Relaxed crystal structures

BaCo2As2 (I4/mmm), no spin, relaxed in r2SCAN:
{"group": "I4/mmm", "cell": {"a": 3.848, "c": 13.024}, "sites": [["Ba", "2a", 0, 0, 0], ["Co", "4d", 0, 0.5, 0.25], ["As", "4e", 0, 0, 0.3478]]}

BaPd2As2 (I4/mmm), no spin, relaxed in r2SCAN:
{"group": "I4/mmm", "cell": {"a": 4.508, "c": 10.477}, "sites": [["Ba", "2a", 0, 0, 0], ["Pd", "4d", 0, 0.5, 0.25], ["As", "4e", 0, 0, 0.3696]]}

BaNi2As2 (P4/mmm), relaxed in r2SCAN:
{"group": "P4/mmm", "cell": {"a": 3.876, "c": 6.616}, "sites": [["Ba", "1a", 0, 0, 0], ["Ni", "2e", 0, 0.5, 0.5], ["As", "2h", 0.5, 0.5, 0.2885]]}

RaNi2As2 (I4/mmm), relaxed in r2SCAN:
{"group": "I4/mmm", "cell": {"a": 4.127, "c": 12.358}, "sites": [["Ra", "2a", 0, 0, 0], ["Ni", "4d", 0, 0.5, 0.25], ["As", "4e", 0, 0, 0.3395]]}

BaPt2As2 (P4/mmm), relaxed in r2SCAN:
{"group": "P4/mmm", "cell": {"a": 4.251, "c": 6.097}, "sites": [["Ba", "1a", 0, 0, 0], ["Pt", "2e", 0, 0.5, 0.5], ["As", "2h", 0.5, 0.5, 0.2667]]}

SrPd2As2 (P4/mmm), relaxed in r2SCAN:
{"group": "P4/mmm", "cell": {"a": 4.297, "c": 5.471}, "sites": [["Sr", "1a", 0, 0, 0], ["Pd", "2e", 0, 0.5, 0.5], ["As", "2h", 0.5, 0.5, 0.2428]]}
